Relaxed point defects in CuK2GaS3 (C2/m)

Each is one defect in a periodic cell, named by the atoms that it adds and removes. Nearby atoms may have rearranged, and its site needn't be the most stable one. Unless it was free, the lattice is the bulk crystal's, which may come from another functional.

One S vacancy (Cu8Ga8K16S23, charge +2), relaxed in r2SCAN:
55
Lattice="5.7217 6.5376 -5.9557 -5.7217 6.5376 5.9557 6.8023 0 12.9681" pbc="T T T"
S 4.802 6.538 -4.482
S 2.32 4.679 -1.504
S 2.321 8.393 -1.505
Ga 2.964 6.537 -0.592
Cu 2.382 3.252 0.093
Cu 2.378 9.82 0.093
S 3.654 6.54 1.527
S 2.464 1.788 1.641
Ga 5.871 6.535 1.59
S 2.464 11.285 1.642
S 7.098 4.737 1.745
S 7.101 8.33 1.75
K 0.494 6.533 1.97
K 9.77 6.529 2.594
K -0.491 2.662 2.925
K -0.489 10.411 2.921
K 3.875 3.878 3.459
K 3.872 9.197 3.462
K -1.798 6.533 4.522
S 0.924 4.767 4.73
S 0.923 8.3 4.725
S 4.362 6.536 4.991
K 7.373 6.56 5.344
Ga 2.119 6.536 5.554
Cu 1.002 3.282 6.242
Ga 11.252 6.54 6.191
Cu 1.003 9.785 6.237
Cu 5.671 3.254 6.588
Cu 5.672 9.818 6.587
Ga -4.432 6.536 6.811
Ga 4.649 6.536 7.304
S 2.415 6.541 7.8
S 5.853 4.769 8.081
S 5.862 8.3 8.076
K -0.583 6.536 8.179
K 8.605 6.52 8.538
K 2.825 3.957 9.607
K 2.82 9.12 9.614
K 7.331 2.577 9.814
K 7.332 10.493 9.813
K -2.938 6.542 10.927
S -0.214 4.754 11.009
S -0.211 8.321 11.006
K 6.153 6.541 11.063
S 3.194 6.535 11.291
S 4.353 1.784 11.354
S 4.34 11.3 11.362
Ga 0.955 6.537 11.817
Cu 4.504 3.291 12.851
Cu 4.498 9.785 12.85
Ga 3.493 6.537 13.559
S 1.257 6.537 14.076
S 4.662 4.766 14.378
S 4.667 8.307 14.373
S 2.025 6.535 17.533

One S vacancy (Cu8Ga8K16S23, charge -2), relaxed in r2SCAN:
55
Lattice="5.7217 6.5376 -5.9557 -5.7217 6.5376 5.9557 6.8023 0 12.9681" pbc="T T T"
S 4.752 6.537 -4.547
S 1.775 4.682 -1.297
S 1.778 8.387 -1.302
Ga 3.523 6.534 -1.006
Cu 2.029 3.228 0.216
Cu 2.031 9.839 0.213
Ga 6.117 6.551 0.638
K 0.822 6.537 1.363
S 3.832 6.541 1.379
S 2.383 1.794 1.762
S 2.376 11.272 1.763
K 9.624 6.549 1.982
S 7.099 4.684 2.112
S 7.089 8.399 2.139
K 4.142 4.048 3.158
K 4.127 9.022 3.178
K -0.689 2.476 3.373
K -0.692 10.592 3.369
K -1.686 6.535 4.185
K 7.381 6.535 4.773
S 0.902 4.733 4.965
S 0.905 8.333 4.956
S 4.338 6.529 5.097
Ga 2.111 6.533 5.651
Ga 11.29 6.536 6.158
Cu 1.205 3.281 6.515
Cu 1.207 9.792 6.499
Cu 5.656 3.274 6.606
Cu 5.657 9.805 6.603
Ga -4.446 6.535 6.878
Ga 4.675 6.537 7.352
K -0.563 6.523 7.835
S 2.453 6.539 7.931
S 5.86 4.754 8.133
S 5.863 8.321 8.125
K 8.583 6.535 8.791
K 2.889 3.963 9.661
K 2.889 9.119 9.652
K 7.313 2.563 9.874
K 7.311 10.507 9.875
K -2.968 6.535 10.38
S -0.26 4.769 11.053
K 6.122 6.535 11.123
S -0.261 8.312 11.055
S 4.398 1.792 11.353
S 3.174 6.543 11.373
S 4.396 11.281 11.356
Ga 0.931 6.54 11.84
Cu 4.576 3.261 12.897
Cu 4.576 9.811 12.898
Ga 3.483 6.537 13.643
S 1.226 6.535 14.118
S 4.677 4.752 14.425
S 4.679 8.32 14.427
S 2.108 6.535 17.573

One S vacancy (Cu8Ga8K16S23, charge +1, atomic moments summing to 0.5 μB), relaxed in r2SCAN:
55
Lattice="5.7217 6.5376 -5.9557 -5.7217 6.5376 5.9557 6.8023 0 12.9681" pbc="T T T"
S 4.774 6.539 -4.534
S 2.35 4.729 -1.407
S 2.346 8.342 -1.407
Ga 3.338 6.537 -0.512
Cu 2.391 3.262 0.147
Cu 2.387 9.809 0.146
Ga 5.701 6.536 1.092
S 2.436 1.781 1.684
S 6.975 4.772 1.669
S 3.539 6.536 1.749
S 6.977 8.297 1.683
S 2.435 11.29 1.685
K 0.527 6.534 1.858
K 9.712 6.531 2.481
K -0.542 2.613 3.021
K -0.539 10.46 3.019
K 3.963 3.908 3.423
K 3.96 9.163 3.427
K -1.768 6.531 4.472
S 0.96 4.778 4.685
S 0.958 8.286 4.676
S 4.377 6.533 5.081
K 7.366 6.57 5.29
Ga 2.128 6.535 5.553
Ga 11.251 6.54 6.146
Cu 1.056 3.279 6.182
Cu 1.053 9.789 6.17
Cu 5.664 3.267 6.634
Cu 5.668 9.807 6.635
Ga -4.439 6.536 6.817
Ga 4.627 6.536 7.364
S 2.375 6.542 7.824
S 5.84 8.304 8.146
S 5.828 4.763 8.152
K -0.612 6.534 8.183
K 8.588 6.515 8.658
K 2.78 3.931 9.558
K 2.773 9.149 9.566
K 7.405 2.602 9.849
K 7.408 10.468 9.845
K -3.01 6.54 10.864
S -0.227 4.75 11.059
S -0.226 8.323 11.057
K 6.203 6.541 11.217
S 4.363 1.789 11.3
S 3.189 6.537 11.281
S 4.342 11.301 11.312
Ga 0.955 6.537 11.835
Cu 4.509 3.28 12.815
Cu 4.504 9.8 12.816
Ga 3.494 6.537 13.551
S 1.265 6.537 14.098
S 4.676 4.756 14.344
S 4.681 8.318 14.338
S 2.041 6.533 17.53

One S vacancy (Cu8Ga8K16S23, charge -1, atomic moments summing to 0.7 μB), relaxed in r2SCAN:
55
Lattice="5.7217 6.5376 -5.9557 -5.7217 6.5376 5.9557 6.8023 0 12.9681" pbc="T T T"
S 4.746 6.537 -4.506
S 2.023 4.728 -1.326
S 2.025 8.34 -1.33
Ga 3.562 6.533 -0.766
Cu 2.179 3.253 0.198
Cu 2.174 9.813 0.198
Ga 5.889 6.556 0.737
K 0.724 6.538 1.449
S 3.687 6.537 1.593
S 2.382 1.794 1.758
S 2.371 11.268 1.762
S 7.041 4.752 1.928
S 7.025 8.34 1.968
K 9.687 6.559 2.07
K -0.677 2.509 3.313
K 4.088 3.992 3.272
K 4.066 9.073 3.297
K -0.679 10.56 3.312
K -1.714 6.537 4.212
K 7.366 6.541 4.738
S 0.93 4.748 4.871
S 0.941 8.317 4.857
S 4.37 6.523 5.12
Ga 2.128 6.532 5.615
Ga 11.269 6.535 6.182
Cu 1.167 3.284 6.409
Cu 1.175 9.793 6.384
Cu 5.66 3.273 6.642
Cu 5.656 9.807 6.63
Ga -4.455 6.534 6.885
Ga 4.662 6.536 7.378
K -0.593 6.512 7.87
S 2.422 6.541 7.9
S 5.83 4.748 8.181
S 5.833 8.329 8.165
K 8.556 6.536 8.56
K 2.821 3.94 9.621
K 2.822 9.147 9.608
K 7.361 2.587 9.904
K 7.359 10.481 9.904
K -3.063 6.529 10.525
S -0.252 4.772 11.076
K 6.202 6.532 11.094
S -0.257 8.31 11.088
S 3.203 6.546 11.338
S 4.366 1.779 11.354
S 4.362 11.293 11.358
Ga 0.961 6.54 11.846
Cu 4.556 3.265 12.876
Cu 4.555 9.808 12.88
Ga 3.516 6.537 13.606
S 1.273 6.533 14.124
S 4.699 4.751 14.401
S 4.697 8.322 14.407
S 2.075 6.534 17.587

One K vacancy (Cu8Ga8K15S24, charge -1), relaxed in r2SCAN:
55
Lattice="5.7217 6.5376 -5.9557 -5.7217 6.5376 5.9557 6.8023 0 12.9681" pbc="T T T"
S 4.649 6.539 -4.634
S 2.176 4.748 -1.483
S 2.17 8.319 -1.48
S 5.6 6.538 -1.175
Ga 3.334 6.535 -0.667
Cu 2.21 3.283 0.075
Cu 2.205 9.788 0.074
Ga 5.837 6.539 1.089
S 2.295 1.833 1.643
S 3.579 6.537 1.601
S 2.296 11.239 1.641
S 6.972 4.747 1.92
S 6.965 8.335 1.92
K 9.706 6.551 1.982
K 0.516 6.539 2.098
K -0.627 2.622 3.087
K -0.625 10.453 3.085
K 4.04 3.918 3.33
K 4.038 9.156 3.332
S 1.096 4.711 4.742
S 1.096 8.368 4.746
K 7.42 6.534 4.762
S 4.437 6.537 5.149
Ga 2.179 6.538 5.592
K -1.399 6.54 5.754
Ga 11.276 6.535 6.038
Cu 1.189 3.26 6.312
Cu 1.188 9.82 6.314
Cu 5.62 3.275 6.758
Ga -4.556 6.536 6.824
Cu 5.62 9.801 6.757
Ga 4.591 6.537 7.444
S 2.315 6.538 7.851
S 5.747 4.757 8.286
S 5.749 8.317 8.283
K 8.453 6.533 8.533
K 2.724 3.962 9.598
K 2.728 9.115 9.594
K 7.428 2.579 9.832
K 7.425 10.491 9.837
K -2.723 6.532 10.131
S 4.385 1.772 11.174
S -0.261 4.732 11.179
S -0.262 8.341 11.183
S 4.384 11.294 11.186
S 3.168 6.542 11.267
K 6.207 6.528 11.358
Ga 0.957 6.536 11.851
Cu 4.552 3.259 12.692
Cu 4.556 9.808 12.704
Ga 3.517 6.536 13.537
S 1.302 6.533 14.123
S 4.74 4.738 14.213
S 4.735 8.33 14.227
S 2.114 6.537 17.524

One Cu vacancy (Cu7Ga8K16S24, charge -1), relaxed in r2SCAN:
55
Lattice="5.7217 6.5376 -5.9557 -5.7217 6.5376 5.9557 6.8023 0 12.9681" pbc="T T T"
S 4.744 6.516 -4.549
S 2.091 4.858 -1.554
S 2.183 8.427 -1.477
S 5.541 6.556 -1.15
Ga 3.254 6.54 -0.731
Cu 2.271 9.807 0.134
Ga 5.794 6.558 1.105
S 3.56 6.565 1.584
K 0.599 6.442 1.726
S 2.377 11.187 1.743
S 2.472 1.685 1.818
S 6.99 4.783 1.934
S 6.98 8.335 1.939
K 9.714 6.555 2.264
K -0.475 2.588 3.047
K 3.958 3.931 3.236
K -0.681 10.484 3.174
K 3.983 9.092 3.381
K -1.752 6.63 4.489
S 0.993 8.35 4.831
S 0.903 4.783 4.856
K 7.38 6.522 5.007
S 4.365 6.477 5.092
Ga 2.125 6.542 5.616
Ga 11.296 6.517 6.164
Cu 1.082 3.289 6.374
Cu 1.146 9.827 6.366
Cu 5.67 3.268 6.615
Cu 5.671 9.807 6.617
Ga -4.411 6.538 6.952
Ga 4.664 6.511 7.362
S 2.424 6.542 7.887
K -0.607 6.447 8.031
S 5.847 8.309 8.125
S 5.827 4.729 8.163
K 8.575 6.52 8.626
K 2.832 3.93 9.599
K 2.811 9.144 9.592
K 7.389 10.52 9.848
K 7.41 2.605 9.995
K -2.933 6.555 10.559
S -0.188 8.342 11.023
S -0.207 4.768 11.063
K 6.249 6.637 11.154
S 4.379 1.755 11.295
S 3.22 6.53 11.299
S 4.389 11.277 11.291
Ga 0.981 6.563 11.828
Cu 4.495 3.248 12.818
Cu 4.566 9.789 12.815
Ga 3.524 6.533 13.569
S 1.285 6.596 14.097
S 4.747 8.292 14.329
S 4.653 4.724 14.355
S 2.088 6.508 17.604

One Ga vacancy (Cu8Ga7K16S24, charge -3), relaxed in r2SCAN:
55
Lattice="5.7217 6.5376 -5.9557 -5.7217 6.5376 5.9557 6.8023 0 12.9681" pbc="T T T"
S 2.036 8.356 -1.29
S 1.964 4.758 -1.243
S 5.432 6.511 -1.169
Ga 3.199 6.542 -0.585
Cu 2.379 3.332 0.294
Cu 2.426 9.758 0.275
Ga 5.799 6.532 1.082
S 3.574 6.548 1.679
S 2.768 1.913 1.791
S 2.806 11.169 1.784
S 7.006 4.766 1.883
S 7.018 8.298 1.868
K 0.5 6.52 2.177
K 9.685 6.53 2.392
K -0.255 2.407 2.637
K -0.205 10.653 2.603
K 4.105 4.019 3.391
K 4.123 9.064 3.388
S 0.942 4.756 4.815
S 0.944 8.322 4.813
S 4.411 6.543 5.094
K -2.163 6.557 5.337
K 7.517 6.535 5.428
Ga 2.132 6.539 5.567
Ga 11.297 6.534 6.089
Cu 1.104 3.254 6.315
Cu 1.101 9.821 6.317
Cu 5.7 3.235 6.551
Cu 5.714 9.827 6.564
Ga 4.672 6.532 7.35
S 2.446 6.536 7.843
S 5.829 4.718 8.081
K -0.501 6.553 8.146
S 5.835 8.34 8.093
S 10.982 6.522 8.263
K 8.243 6.522 9.109
K 2.806 3.938 9.526
K 2.805 9.132 9.528
K 7.417 10.497 9.842
K 7.402 2.592 9.875
K -3.022 6.539 10.263
S -0.166 4.748 10.972
S -0.169 8.32 10.952
S 4.362 1.825 11.084
S 4.366 11.247 11.071
S 3.232 6.534 11.226
Ga 0.996 6.539 11.75
K 6.177 6.611 11.745
Cu 4.456 3.258 12.668
Cu 4.465 9.829 12.669
Ga 3.47 6.544 13.54
S 1.235 6.554 13.99
S 4.675 4.732 14.216
S 4.68 8.354 14.218
S 1.925 6.537 17.283

One Ga vacancy (Cu8Ga7K16S24, charge -2, atomic moments summing to 0.7 μB), relaxed in r2SCAN:
55
Lattice="5.7217 6.5376 -5.9557 -5.7217 6.5376 5.9557 6.8023 0 12.9681" pbc="T T T"
S 1.898 4.768 -1.157
S 5.405 6.491 -1.171
S 2.02 8.365 -1.238
Ga 3.199 6.539 -0.545
Cu 2.331 3.2 0.244
Cu 2.419 9.898 0.211
Ga 5.803 6.528 1.081
S 2.739 1.784 1.73
S 3.583 6.555 1.706
S 2.787 11.305 1.717
S 6.996 4.742 1.85
S 7.018 8.311 1.821
K 0.511 6.499 2.048
K 9.681 6.521 2.421
K -0.324 2.422 2.706
K -0.246 10.616 2.653
K 4.079 3.984 3.369
K 4.099 9.106 3.366
S 0.98 4.749 4.738
S 0.981 8.328 4.737
S 4.431 6.547 5.067
K -1.969 6.562 5.086
K 7.52 6.523 5.422
Ga 2.156 6.539 5.528
Ga 11.324 6.534 6.133
Cu 1.108 3.259 6.257
Cu 1.102 9.811 6.265
Cu 5.672 3.246 6.577
Cu 5.665 9.817 6.595
Ga 4.682 6.534 7.335
S 2.448 6.533 7.804
S 5.836 4.731 8.098
S 5.838 8.33 8.116
K -0.46 6.561 8.223
S 11.06 6.509 8.315
K 8.3 6.518 9.071
K 2.821 3.93 9.535
K 2.819 9.134 9.538
K 7.409 10.524 9.848
K 7.387 2.576 9.884
K -3.019 6.55 10.433
S -0.226 4.751 11.015
S -0.216 8.322 10.99
S 4.393 1.807 11.125
S 4.406 11.259 11.109
S 3.171 6.529 11.245
K 6.115 6.652 11.625
Ga 0.948 6.539 11.795
Cu 4.481 3.256 12.694
Cu 4.493 9.833 12.699
Ga 3.457 6.541 13.55
S 1.226 6.559 14.035
S 4.667 4.736 14.237
S 4.677 8.345 14.236
S 1.993 6.54 17.38

One interstitial S atom (Cu8Ga8K16S25, charge -2), relaxed in r2SCAN:
57
Lattice="5.7217 6.5376 -5.9557 -5.7217 6.5376 5.9557 6.8023 0 12.9681" pbc="T T T"
S 4.766 6.389 -4.54
S 2.225 8.437 -1.553
S 2.084 4.823 -1.418
S 5.518 6.525 -0.999
Ga 3.258 6.627 -0.611
Cu 2.191 3.312 0.094
Cu 2.325 9.782 0.108
Ga 5.682 6.431 1.314
S 2.329 1.794 1.593
S 3.384 6.759 1.649
S 2.511 11.284 1.623
S 7.042 8.157 1.987
K 0.46 6.691 2.147
S 6.337 4.584 2.319
K -0.54 2.503 3.059
K -0.584 10.429 3.391
K 3.669 3.872 3.525
K 4.062 9.252 3.513
K -1.836 5.976 4.677
S 0.944 4.595 4.92
K 7.255 6.853 4.924
S 4.228 6.509 5.034
S 0.496 8.093 5.192
Ga 2.032 6.504 5.697
Ga 11.254 6.491 6.15
Cu 1.142 3.11 6.432
S 3.335 10.408 6.366
Cu 5.674 3.129 6.527
Cu 1.228 9.739 6.508
Cu 5.446 9.766 6.505
Ga -4.467 6.478 6.804
Ga 4.721 6.51 7.275
S 2.526 6.46 7.935
S 6.162 8.158 7.868
S 5.878 4.637 8.014
K -0.474 6.87 8.077
K 3.943 12.798 8.204
K 8.603 6.133 8.325
K 2.921 9.235 9.309
K 3.157 3.867 9.446
K 7.43 10.455 9.559
K 7.369 2.54 9.883
K -2.881 6.322 10.589
S 0.515 4.565 10.727
K 6.36 6.717 10.984
S -0.245 8.158 10.992
S 3.425 6.776 11.297
S 4.259 11.33 11.306
S 4.456 1.821 11.406
Ga 1.139 6.455 11.659
Cu 4.48 9.841 12.827
Cu 4.625 3.33 12.904
Ga 3.571 6.662 13.559
S 1.312 6.568 13.972
S 4.739 4.856 14.394
S 4.647 8.464 14.453
S 2.025 6.427 17.494

One interstitial S atom (Cu8Ga8K16S25, charge -1, atomic moments summing to 0.8 μB), relaxed in r2SCAN:
57
Lattice="5.7217 6.5376 -5.9557 -5.7217 6.5376 5.9557 6.8023 0 12.9681" pbc="T T T"
S 4.766 6.408 -4.546
S 2.19 8.402 -1.478
S 2.073 4.804 -1.422
S 5.505 6.498 -1.022
Ga 3.247 6.586 -0.587
Cu 2.183 3.313 0.106
Cu 2.335 9.815 0.116
Ga 5.706 6.425 1.27
S 2.328 1.816 1.624
S 2.551 11.325 1.614
S 3.43 6.653 1.679
K 0.488 6.659 2.014
S 6.989 8.167 2.01
S 6.426 4.523 2.205
K 9.696 6.469 2.339
K -0.577 2.506 3.072
K -0.634 10.424 3.314
K 3.735 3.888 3.5
K 3.935 9.217 3.504
K -1.803 6.051 4.619
S 0.973 4.589 4.906
S 4.284 6.515 5.05
K 7.296 6.838 4.966
S 0.666 8.141 5.065
Ga 2.076 6.46 5.664
Ga 11.256 6.502 6.148
Cu 1.128 3.113 6.438
Cu 1.342 9.769 6.443
S 3.389 10.588 6.423
Cu 5.672 3.115 6.515
Cu 5.431 9.77 6.529
Ga -4.46 6.501 6.809
Ga 4.711 6.468 7.3
S 2.499 6.47 7.913
S 5.864 4.617 8.015
K -0.494 6.889 8.005
S 6.061 8.173 7.963
K 8.585 6.177 8.398
K 2.974 9.203 9.379
K 3.111 3.88 9.465
K 7.425 10.449 9.659
K 7.381 2.531 9.87
K -2.922 6.473 10.533
S 0.426 4.497 10.783
S -0.226 8.142 10.975
K 6.313 6.694 11.107
S 3.363 6.662 11.278
S 4.255 11.338 11.312
S 4.453 1.82 11.368
Ga 1.096 6.424 11.699
Cu 4.471 9.84 12.82
Cu 4.613 3.32 12.877
Ga 3.55 6.601 13.548
S 1.295 6.521 13.993
S 4.725 4.819 14.396
S 4.65 8.41 14.394
S 2.034 6.451 17.504

One interstitial K atom (Cu8Ga8K17S24, charge +1), relaxed in r2SCAN:
57
Lattice="5.7217 6.5376 -5.9557 -5.7217 6.5376 5.9557 6.8023 0 12.9681" pbc="T T T"
S 4.756 6.587 -4.569
S 2.073 4.803 -1.406
S 2.164 8.397 -1.36
S 5.511 6.444 -1.125
Ga 3.27 6.556 -0.608
Cu 2.265 3.357 0.157
Cu 2.289 9.891 0.158
Ga 5.802 6.464 1.133
S 2.506 11.428 1.628
S 2.364 1.929 1.742
S 3.572 6.573 1.662
K 0.568 6.538 1.819
S 7.162 8.171 1.831
S 6.788 4.625 2.039
K 9.803 6.671 2.514
K 4.369 9.283 2.857
K -0.568 10.46 3.036
K -0.608 2.587 3.144
K 3.921 4.048 3.516
K -1.814 6.156 4.453
S 1.046 4.72 4.895
S 4.269 6.84 5.046
K 7.345 6.754 5.019
S 0.589 8.237 4.989
Ga 2.049 6.596 5.668
Ga 11.259 6.656 6.135
Cu 1.263 3.183 6.339
K 3.384 9.606 6.464
Cu 0.44 9.764 6.488
Cu 6.337 9.751 6.5
Cu 5.55 3.186 6.58
Ga -4.452 6.666 6.832
Ga 4.728 6.607 7.297
S 2.507 6.792 7.918
S 5.789 4.738 8.003
K -0.563 6.817 7.969
S 6.135 8.269 8.035
K 8.603 6.266 8.563
K 2.911 4.018 9.434
K 7.41 2.632 9.814
K 7.383 10.513 9.916
K 2.507 9.24 10.072
K -3.004 6.732 10.485
S 0.02 4.617 10.944
S -0.315 8.178 11.079
S 4.405 1.906 11.248
K 6.238 6.727 11.198
S 3.249 6.514 11.297
S 4.325 11.413 11.315
Ga 1.016 6.465 11.816
Cu 4.496 3.333 12.832
Cu 4.536 9.88 12.79
Ga 3.538 6.54 13.57
S 1.294 6.512 14.077
S 4.72 8.353 14.265
S 4.662 4.759 14.418
S 2.052 6.642 17.533

One interstitial Cu atom (Cu9Ga8K16S24, charge +1), relaxed in r2SCAN:
57
Lattice="5.7217 6.5376 -5.9557 -5.7217 6.5376 5.9557 6.8023 0 12.9681" pbc="T T T"
S 4.757 6.577 -4.531
S 2.244 4.722 -1.504
S 5.604 6.591 -1.161
S 2.051 8.225 -1.204
Ga 3.371 6.469 -0.594
Cu 2.325 3.282 0.061
Cu 2.286 9.804 0.205
Ga 5.946 6.594 1.075
S 2.423 1.849 1.629
S 7.396 4.832 1.738
S 3.758 6.301 1.669
K 0.716 6.652 1.708
S 2.46 11.331 1.682
S 6.897 8.404 2.034
K -0.625 2.632 3.129
K -0.531 10.488 3.073
K 3.938 9.052 3.322
K 3.796 3.885 3.568
K -1.792 6.525 4.191
S 0.971 8.284 4.805
S 0.921 4.765 4.866
K 7.406 6.418 5.026
S 4.403 6.516 5.167
Ga 2.16 6.518 5.633
Ga 11.235 6.524 6.176
Cu 1.336 9.82 6.234
Cu 1.082 3.294 6.405
Cu 3.501 11.117 6.53
Cu 5.675 3.247 6.674
Ga -4.457 6.569 6.833
Cu 5.58 9.71 6.819
Ga 4.635 6.482 7.449
K -0.603 6.601 7.581
S 2.384 6.53 7.912
S 5.78 4.678 8.246
K 4.084 0.694 8.341
S 5.817 8.219 8.315
K 8.562 6.495 8.651
K 2.793 3.957 9.659
K 2.835 9.098 9.686
K 7.463 2.564 9.863
K 7.308 10.401 10.022
K -2.906 6.742 10.272
S -0.23 8.297 11.113
S -0.408 4.689 11.267
K 6.15 6.307 11.266
S 4.311 1.767 11.355
S 3.108 6.48 11.358
S 4.353 11.261 11.375
Ga 0.91 6.53 11.96
Cu 4.524 3.245 12.87
Cu 4.512 9.775 12.889
Ga 3.482 6.495 13.62
S 1.25 6.436 14.2
S 4.759 4.763 14.344
S 4.668 8.279 14.395
S 2.031 6.528 17.549

One interstitial Ga atom (Cu8Ga9K16S24, charge +1), relaxed in r2SCAN:
57
Lattice="5.7217 6.5376 -5.9557 -5.7217 6.5376 5.9557 6.8023 0 12.9681" pbc="T T T"
S 4.75 6.536 -4.568
S 2.1 4.769 -1.405
S 2.133 8.347 -1.352
S 5.535 6.49 -1.111
Ga 3.29 6.534 -0.602
Cu 2.304 9.856 0.142
Cu 2.218 3.316 0.157
Ga 5.819 6.49 1.148
S 2.524 11.391 1.612
S 2.327 1.887 1.737
S 3.583 6.543 1.674
K 0.579 6.583 1.755
S 7.109 8.209 1.938
S 6.907 4.683 1.99
K 9.722 6.418 2.396
K 4.265 9.259 2.977
K -0.62 2.549 3.104
K -0.581 10.449 3.095
K 3.96 3.992 3.43
K -1.81 6.106 4.415
S 1.063 4.616 4.847
K 7.396 6.853 5.036
S 0.658 8.168 4.952
S 4.283 6.799 5.093
Ga 2.036 6.469 5.606
Ga 11.261 6.607 6.134
Cu 1.257 3.154 6.374
Cu 1.034 9.732 6.392
Ga 3.401 9.05 6.479
Cu 5.546 3.152 6.578
Cu 5.769 9.733 6.578
Ga -4.458 6.611 6.828
Ga 4.756 6.468 7.355
S 2.511 6.783 7.87
K -0.597 6.876 7.928
S 6.126 8.17 8.024
S 5.744 4.618 8.102
K 8.61 6.128 8.559
K 2.845 3.983 9.532
K 7.417 2.557 9.857
K 7.381 10.458 9.872
K 2.548 9.248 9.98
K -2.92 6.431 10.559
S -0.111 4.683 10.982
S -0.301 8.21 11.014
S 4.466 1.88 11.234
K 6.22 6.612 11.223
S 3.218 6.531 11.289
S 4.289 11.385 11.339
Ga 0.983 6.491 11.813
Cu 4.58 3.311 12.813
Cu 4.505 9.856 12.816
Ga 3.512 6.533 13.566
S 1.266 6.499 14.073
S 4.677 8.343 14.307
S 4.692 4.764 14.375
S 2.054 6.55 17.529

S in place of one K atom (Cu8Ga8K15S25, charge +1), loosely relaxed in r2SCAN:
56
Lattice="5.7217 6.5376 -5.9557 -5.7217 6.5376 5.9557 6.8023 0 12.9681" pbc="T T T"
S 4.818 6.518 -4.594
S 2.208 4.792 -1.409
S 2.225 8.309 -1.402
S 5.67 6.536 -1.176
Ga 3.443 6.543 -0.604
Cu 2.48 9.842 0.047
Cu 2.418 3.265 0.054
Ga 5.961 6.539 1.08
S 2.497 1.803 1.577
S 2.561 11.307 1.566
S 3.727 6.539 1.659
K 0.715 6.527 1.843
S 7.064 4.717 1.878
S 7.06 8.363 1.878
K 9.764 6.543 2.105
K -0.617 2.575 3.074
K -0.632 10.486 3.1
K 4.103 3.915 3.385
K 4.103 9.154 3.399
K -1.675 6.54 4.429
S 1.074 4.658 4.611
S 1.076 8.411 4.624
K 7.333 6.535 4.653
S 4.154 6.532 5.463
Ga 1.816 6.531 5.605
Ga 11.248 6.53 6.093
Cu 1.186 3.265 6.244
Cu 1.191 9.813 6.248
Ga -4.428 6.544 6.743
Cu 5.623 3.268 6.866
Cu 5.617 9.814 6.868
Ga 4.992 6.537 7.478
S -0.947 6.547 7.557
S 1.05 6.501 7.821
S 5.688 4.714 8.441
S 5.687 8.363 8.437
K 8.598 6.528 8.526
K 2.635 3.966 9.695
K 2.631 9.101 9.684
K 7.468 2.592 9.879
K 7.48 10.478 9.867
K -2.675 6.547 10.302
S 4.311 1.769 11.315
S -0.217 4.711 11.262
S 3.186 6.538 11.293
S -0.212 8.37 11.262
S 4.306 11.297 11.313
K 6.217 6.55 11.387
Ga 0.979 6.539 11.916
Cu 4.535 3.266 12.815
Cu 4.536 9.805 12.818
Ga 3.541 6.537 13.576
S 1.339 6.537 14.174
S 4.773 4.767 14.311
S 4.778 8.303 14.312
S 2.069 6.532 17.481

S in place of one K atom (Cu8Ga8K15S25, charge -1), relaxed in r2SCAN:
56
Lattice="5.7217 6.5376 -5.9557 -5.7217 6.5376 5.9557 6.8023 0 12.9681" pbc="T T T"
S 4.636 6.475 -4.643
S 2.145 4.756 -1.489
S 2.104 8.303 -1.492
S 5.559 6.568 -1.203
Ga 3.307 6.54 -0.668
Cu 2.165 3.279 0.055
Cu 2.165 9.766 0.066
Ga 5.843 6.511 1.057
S 2.239 1.824 1.617
S 3.572 6.538 1.598
S 2.273 11.209 1.637
S 6.943 4.703 1.849
K 9.663 6.528 1.943
S 6.967 8.338 1.879
K 0.474 6.547 2.054
K -0.71 2.587 3.003
K 4.116 3.827 3.2
K -0.609 10.42 3.17
K 4.056 9.161 3.31
S 1.151 4.555 4.535
K 7.453 6.47 4.624
S 1.202 8.333 4.749
S 4.483 6.435 5.142
Ga 2.197 6.407 5.283
S 5.287 1.894 5.436
K -1.248 6.488 5.987
Ga 11.299 6.545 6.039
Cu 1.256 3.224 6.226
Cu 5.523 9.88 6.727
Ga -4.558 6.506 6.805
Cu 1.02 9.271 6.781
Cu 5.482 3.349 6.959
Ga 4.611 6.565 7.417
S 2.202 6.13 7.612
S 0.817 7.522 8.266
S 5.586 8.404 8.26
S 5.643 4.849 8.459
K 8.427 6.598 8.535
K 2.792 9.265 9.721
K 7.433 2.579 9.811
K 2.612 3.903 9.773
K 7.424 10.511 9.827
K -2.74 6.582 10.099
S -0.287 4.797 11.135
S 4.363 1.751 11.176
S 3.088 6.619 11.228
S 4.432 11.304 11.185
K 6.151 6.487 11.387
Ga 0.883 6.634 11.84
Cu 4.532 3.255 12.669
Cu 4.571 9.833 12.724
Ga 3.469 6.565 13.504
S 1.268 6.527 14.111
S 4.708 4.764 14.152
S 4.691 8.344 14.237
S 2.12 6.548 17.508

S in place of one K atom (Cu8Ga8K15S25, charge -3), loosely relaxed in r2SCAN:
56
Lattice="5.7217 6.5376 -5.9557 -5.7217 6.5376 5.9557 6.8023 0 12.9681" pbc="T T T"
S 4.528 6.753 -4.673
S 2.225 8.289 -1.57
S 2.057 4.757 -1.43
S 5.585 6.399 -1.238
Ga 3.352 6.509 -0.683
Cu 2.003 9.704 0.011
Cu 2.115 3.253 0.09
Ga 5.9 6.521 1.033
S 2.236 1.791 1.642
S 3.61 6.519 1.563
S 1.764 11.075 1.61
S 7.033 8.324 1.656
S 6.96 4.696 1.94
K 9.677 6.599 1.894
K 0.575 6.519 2.146
K 4.084 9.235 3.204
K -0.848 10.384 3.151
K -0.525 2.644 3.26
K 4.07 3.894 3.34
K 7.453 6.689 4.556
S 1.286 4.726 4.698
S 1.119 8.397 4.698
S 4.556 6.652 5.079
Ga 2.25 6.579 5.561
S 5.325 11.193 5.642
K -1.416 6.488 5.719
Ga 11.204 6.707 6.006
Cu 1.214 9.8 6.306
Cu 5.689 3.244 6.659
Cu 0.647 3.816 6.685
Ga -4.674 6.532 6.82
Cu 5.657 9.782 7.154
Ga 4.745 6.626 7.374
S 2.556 6.759 7.798
S -0.309 5.195 8.105
S 5.81 4.746 8.152
K 8.436 6.409 8.538
S 5.916 8.227 8.552
K 2.373 4.093 9.398
K 2.722 9.114 9.696
K 7.319 2.667 9.842
K -2.497 6.325 9.855
K 7.488 10.585 9.888
S 4.361 1.946 11.079
S -0.197 8.281 11.12
S 4.329 11.427 11.193
S 3.145 6.397 11.28
K 6.193 6.632 11.37
Ga 0.931 6.463 11.891
Cu 4.585 9.881 12.638
Cu 4.516 3.339 12.696
Ga 3.527 6.529 13.533
S 4.855 8.314 14.052
S 1.342 6.654 14.162
S 4.703 4.735 14.307
S 2.045 6.656 17.515
